Relaxed surfaces of CuFeS2 (I-42d)

Miller indices refer to the conventional cell with roughly a = 5.3 Å, c = 10.4 Å. A slab's termination, or an adsorbate's site, needn't be the most stable one. Unless it was free, the lattice is the bulk crystal's, which may come from another functional.

A (001) slab (6 Cu, 6 Fe and 12 S atoms, net moment 0.1 μB), relaxed in r2SCAN with the first 10 atoms held:
24
Lattice="5.2625 0 0 0 5.2625 0 0 0 29.7377" pbc="T T F"
Fe 0 0 12.27
Cu 2.631 2.631 12.269
S 1.291 1.316 13.569
S 3.972 3.947 13.569
Cu 2.631 0 14.869
Fe 0 2.631 14.869
S 3.947 1.341 16.169
S 1.316 3.922 16.169
Cu 0 0 17.468
Fe 2.631 2.631 17.469
S 1.522 1.452 8.333
S 3.741 3.81 8.333
Cu 0 0 8.529
Fe 2.631 0 9.599
Cu 0 2.631 9.551
S 3.948 1.287 10.98
S 1.315 3.975 10.98
S 1.339 1.298 18.834
S 3.924 3.964 18.834
Fe 0 0 20.237
Fe 2.631 0 20.186
Cu 0 2.631 20.219
S 3.941 1.24 21.451
S 1.321 4.022 21.451

A (100) slab (8 Cu, 8 Fe and 16 S atoms), relaxed in r2SCAN:
32
Lattice="5.2625 0 0 0 10.3982 0 0 0 24.6649" pbc="T T F"
S 1.151 1.163 8.321
S 4.245 4.085 8.267
S 1.366 6.51 8.396
S 3.806 9.047 8.421
Cu 2.708 2.62 8.491
Fe 2.591 0.075 9.641
Fe 0 2.626 9.602
Cu 2.638 5.05 9.572
Cu 5.246 7.759 9.642
Fe 2.598 7.746 9.668
S 3.955 1.319 10.963
S 1.302 3.872 11.016
S 1.308 9.139 11.019
S 3.916 6.44 11.064
Cu 2.574 2.52 12.297
Fe 0.011 5.156 12.334
Fe 2.643 7.831 12.338
Cu 5.206 0.07 12.375
S 1.285 6.547 13.607
S 1.325 1.27 13.71
S 3.939 3.847 13.653
S 3.935 9.115 13.655
Fe 5.223 2.515 15.031
Cu 2.614 5.229 15.028
Fe 5.228 5.242 15.004
Cu 0.008 7.937 15.1
Fe 2.634 10.361 15.069
Cu 0.081 10.367 16.176
S 1.175 3.942 16.25
S 3.996 6.478 16.275
S 3.785 1.424 16.351
S 1.617 8.901 16.403

A (001) slab (6 Cu, 6 Fe and 12 S atoms, net moment 0.9 μB), relaxed in r2SCAN with the first 8 atoms held:
24
Lattice="5.2625 0 0 0 5.2625 0 0 0 28.4378" pbc="T T F"
Cu 0 0 12.269
Fe 2.631 2.631 12.27
S 1.341 1.315 13.569
S 3.922 3.947 13.569
Fe 2.631 0 14.869
Cu 0 2.631 14.869
S 3.947 1.291 16.169
S 1.315 3.972 16.169
Fe 0 0 7.027
Cu 2.631 2.631 7.755
S 1.219 1.219 8.315
S 4.044 4.044 8.315
Cu 2.631 0 9.676
Fe 0 2.631 9.669
S 3.942 1.339 10.964
S 1.32 3.923 10.964
Fe 0 0 17.444
Cu 2.631 2.631 17.51
S 1.241 1.272 18.78
S 4.021 3.99 18.78
Cu 2.631 0 20.125
Fe 0 2.631 20.089
S 3.378 1.874 21.291
S 1.885 3.389 21.291

A (103) slab (16 Cu, 16 Fe and 32 S atoms), relaxed in r2SCAN:
64
Lattice="5.2625 0 0 0 18.9041 0 0 0 25.7185" pbc="T T F"
S 1.536 6.058 6.912
S 1.261 9.727 7.726
S 4.017 0.215 7.827
Fe 2.075 7.703 8.118
S 1.107 13.417 8.324
S 3.958 4.088 8.446
Cu 4.824 2.123 8.634
Cu 0.193 5.79 8.647
Cu 2.157 11.516 8.689
S 4.054 7.562 9.181
S 1.465 16.988 9.159
Fe 0.019 9.41 9.536
Cu 2.227 14.88 9.474
Fe 0.103 18.671 9.493
Fe 2.726 18.77 9.576
S 1.398 1.671 9.948
S 3.973 11.187 9.936
Fe 2.753 3.615 10.215
Fe 0.049 12.982 10.23
S 1.356 5.319 10.634
S 4.009 14.786 10.759
Cu 2.661 7.192 10.938
Cu 0.191 16.526 11.058
S 1.311 8.985 11.373
S 4.027 18.374 11.393
Cu 0.066 1.338 11.81
Cu 2.641 10.805 11.751
S 4.004 3.17 12.087
S 1.304 12.619 12.121
Fe 0.064 4.98 12.41
Fe 2.658 14.362 12.532
S 4.027 6.773 12.754
S 1.395 16.205 12.95
Fe 0.027 8.615 13.174
Fe 2.693 17.998 13.294
S 1.373 0.904 13.617
S 3.935 10.359 13.585
Cu 2.697 2.736 13.895
Cu 0.009 12.172 13.954
S 1.396 4.604 14.311
S 3.942 13.992 14.332
Cu 2.823 6.453 14.645
Cu 0.03 15.786 14.767
S 1.378 8.191 14.946
S 3.987 17.659 15.069
Fe 0.121 0.459 15.489
Fe 2.68 9.995 15.475
S 4.03 2.401 15.757
S 1.341 11.79 15.77
Fe 0.096 4.207 16.129
Fe 2.735 4.307 16.212
Cu 4.858 8.099 16.231
Fe 2.65 13.567 16.169
S 4.098 5.989 16.544
S 1.424 15.416 16.523
Cu 4.788 11.461 17.016
Cu 2.193 1.951 17.069
Cu 2.825 17.189 17.056
S 1.327 18.889 17.258
S 3.738 9.561 17.382
Fe 4.707 15.275 17.586
S 1.387 3.858 17.878
S 3.892 13.251 17.978
S 4.168 16.922 18.791

A (112) slab (8 Cu, 8 Fe and 16 S atoms, net moment 0.6 μB), relaxed in r2SCAN with the first 16 atoms held:
32
Lattice="6.3935 0 0 0 7.4422 0 0 0 23.9887" pbc="T T F"
S 1.015 1.878 10.096
S 4.192 3.739 10.125
S 0.995 5.564 10.125
S 4.212 7.424 10.096
Cu 2.062 0 10.867
Cu 5.259 1.861 10.867
Fe 2.062 3.721 10.867
Fe 5.259 5.582 10.867
S 2.046 3.703 13.122
S 5.243 5.599 13.122
S 2.026 0.018 13.151
S 5.223 1.843 13.151
Fe 6.29 0 13.893
Fe 3.093 1.861 13.893
Cu 6.29 3.721 13.893
Cu 3.093 5.582 13.893
S 6.325 0.018 7.131
S 3.127 1.842 7.129
S 6.362 3.694 7.091
S 3.166 5.61 7.093
Cu 4.216 3.745 7.747
Cu 1.02 5.558 7.747
Fe 0.986 1.867 7.78
Fe 4.183 7.437 7.781
Fe 1.028 5.499 15.482
Fe 4.177 3.728 15.957
Cu 4.148 7.337 16.032
Cu 0.923 1.828 16.07
S 3.108 1.814 16.179
S 6.324 7.335 16.164
S 6.335 3.749 16.325
S 3.018 5.528 16.428
